Relaxed point defects in W4Te2Cu2O11 (Cmcm)

Each is one defect in a periodic cell, named by the atoms that it adds and removes. Nearby atoms may have rearranged, and its site needn't be the most stable one. Unless it was free, the lattice is the bulk crystal's, which may come from another functional.

One O vacancy (Cu20O109Te20W40), relaxed in r2SCAN:
189
Lattice="-3.7845 0 -7.5622 -15.1382 0 -11.3433 -1.8923 42.1966 0" pbc="T T T"
O -18.871 10.939 -17.961
W -18.915 12.734 -17.961
Te -18.927 15.846 -17.963
Te -18.925 22.747 -17.958
Te -17.03 19.355 -16.073
Te -17.032 26.263 -16.068
W -17.032 29.449 -16.071
O -17.031 31.206 -16.071
O -18.924 33.192 -16.07
W -17.031 33.265 -16.071
O -17.031 35.14 -16.069
W -17.031 36.99 -16.07
O -18.923 37.068 -16.07
O -17.031 39.087 -16.076
W -17.031 40.836 -16.07
O -18.923 40.964 -16.073
O -13.292 9.041 -14.313
O -13.249 1.262 -14.18
W -15.138 1.408 -14.179
O -15.138 3.15 -14.179
O -13.254 5.154 -14.185
W -15.138 5.273 -14.179
O -15.137 7.105 -14.179
W -15.137 9.007 -14.179
O -15.137 10.993 -14.178
W -15.137 12.779 -14.179
O -17.03 12.979 -14.175
O -13.243 12.979 -14.182
Te -15.136 15.851 -14.181
Cu -17.032 17.593 -14.183
Te -15.14 22.747 -14.177
Cu -17.032 24.507 -14.177
O -17.032 29.202 -14.18
O -17.031 33.206 -14.18
O -17.031 37.102 -14.18
O -17.031 41.342 -14.179
O -15.137 0.889 -12.288
O -11.356 0.894 -12.289
O -15.133 5.144 -12.284
O -11.361 5.123 -12.288
O -15.131 12.952 -12.283
O -11.353 12.951 -12.284
Cu -15.137 17.602 -12.287
Cu -11.35 17.601 -12.287
Te -13.243 19.355 -12.289
Cu -15.14 24.511 -12.287
Cu -11.355 24.51 -12.286
Te -13.248 26.263 -12.286
O -15.139 29.186 -12.289
W -13.247 29.449 -12.289
O -13.247 31.206 -12.289
O -15.139 33.192 -12.289
W -17.031 33.265 -12.291
W -13.246 33.265 -12.291
O -17.031 35.14 -12.291
O -13.247 35.14 -12.291
W -17.031 36.99 -12.289
W -13.246 36.99 -12.289
O -15.138 37.068 -12.289
O -17.031 39.087 -12.283
O -13.245 39.087 -12.286
W -17.031 40.836 -12.289
W -13.246 40.836 -12.29
O -15.139 40.964 -12.287
O -14.989 9.025 -12.221
O -11.616 9.032 -12.222
O -9.402 9.03 -10.529
O -13.246 1.318 -10.397
O -9.454 1.278 -10.396
W -11.353 1.399 -10.397
O -11.325 3.16 -10.393
O -13.246 5.158 -10.397
W -11.356 5.212 -10.397
O -9.458 5.198 -10.403
O -11.351 7.106 -10.406
W -11.153 8.953 -10.413
O -11.403 10.939 -10.396
W -11.358 12.734 -10.397
O -9.475 12.924 -10.398
O -13.245 12.996 -10.398
Te -11.346 15.846 -10.399
Cu -13.244 17.59 -10.4
Cu -9.463 17.604 -10.399
Te -11.355 22.747 -10.396
Cu -13.248 24.507 -10.396
Cu -9.463 24.507 -10.396
O -13.247 29.201 -10.399
O -9.463 29.202 -10.399
O -13.247 33.208 -10.399
O -9.462 33.207 -10.399
O -13.246 37.097 -10.399
O -9.462 37.1 -10.399
O -9.46 41.349 -10.399
O -13.248 41.366 -10.399
O -11.501 9.026 -8.573
O -11.355 0.89 -8.507
O -7.569 0.886 -8.507
O -11.359 5.143 -8.511
O -7.569 5.159 -8.507
O -7.568 9.011 -8.507
O -11.358 12.953 -8.512
O -7.567 12.958 -8.507
Cu -11.351 17.602 -8.513
Cu -7.567 17.596 -8.509
Te -9.456 19.356 -8.503
Cu -11.355 24.511 -8.505
Cu -7.571 24.511 -8.505
Te -9.463 26.263 -8.505
O -11.355 29.186 -8.508
O -7.57 29.186 -8.508
W -9.463 29.449 -8.508
O -9.462 31.206 -8.508
O -11.355 33.192 -8.508
O -7.57 33.192 -8.508
W -9.462 33.265 -8.509
O -9.462 35.14 -8.508
W -9.462 36.991 -8.508
O -11.354 37.068 -8.508
O -7.569 37.067 -8.508
O -9.462 39.086 -8.508
W -9.462 40.835 -8.508
O -11.354 40.964 -8.511
O -7.569 40.964 -8.506
O -5.684 1.278 -6.616
W -7.567 1.408 -6.618
W -3.785 1.399 -6.617
O -7.573 3.156 -6.627
O -3.813 3.16 -6.622
O -5.68 5.198 -6.611
W -3.781 5.213 -6.619
W -7.569 5.262 -6.615
O -7.621 7.102 -6.594
O -3.786 7.106 -6.608
W -7.693 8.991 -6.624
W -3.983 8.953 -6.601
O -7.604 10.978 -6.613
W -7.573 12.764 -6.616
O -5.66 12.924 -6.616
Te -7.557 15.847 -6.615
Cu -9.456 17.593 -6.616
Cu -5.672 17.604 -6.619
Te -7.571 22.747 -6.615
Cu -9.463 24.507 -6.615
Cu -5.678 24.507 -6.615
O -9.463 29.202 -6.618
O -5.678 29.201 -6.618
O -9.462 33.207 -6.618
O -5.678 33.208 -6.618
O -9.462 37.1 -6.617
O -5.677 37.097 -6.617
O -9.463 41.349 -6.617
O -5.675 41.366 -6.616
O -5.734 9.03 -6.484
O -3.52 9.033 -4.791
O -3.782 0.895 -4.725
O -3.776 5.122 -4.726
O -3.782 12.951 -4.729
Cu -3.784 17.601 -4.731
Te -5.675 19.361 -4.728
Cu -3.786 24.51 -4.724
Te -5.679 26.263 -4.724
O -7.57 29.185 -4.727
O -3.786 29.186 -4.727
W -5.678 29.449 -4.727
O -5.678 31.206 -4.728
O -7.57 33.192 -4.727
W -5.677 33.265 -4.728
O -5.677 35.14 -4.726
W -5.677 36.99 -4.726
O -7.569 37.067 -4.727
O -5.678 39.087 -4.73
W -5.677 40.836 -4.725
O -7.569 40.967 -4.727
O -3.732 7.102 -2.858
O -1.889 1.262 -2.833
W -3.787 1.408 -2.834
O -3.781 3.156 -2.825
O -1.884 5.154 -2.829
W -3.783 5.262 -2.838
W -3.659 8.992 -2.828
O -3.747 10.978 -2.838
W -3.777 12.764 -2.836
Te -3.793 15.847 -2.841
Te -3.786 22.747 -2.834
O -1.844 9.04 -2.699
Te -1.894 19.356 -0.953
Te -1.894 26.263 -0.943
W -1.894 29.449 -0.946
O -1.893 31.206 -0.945
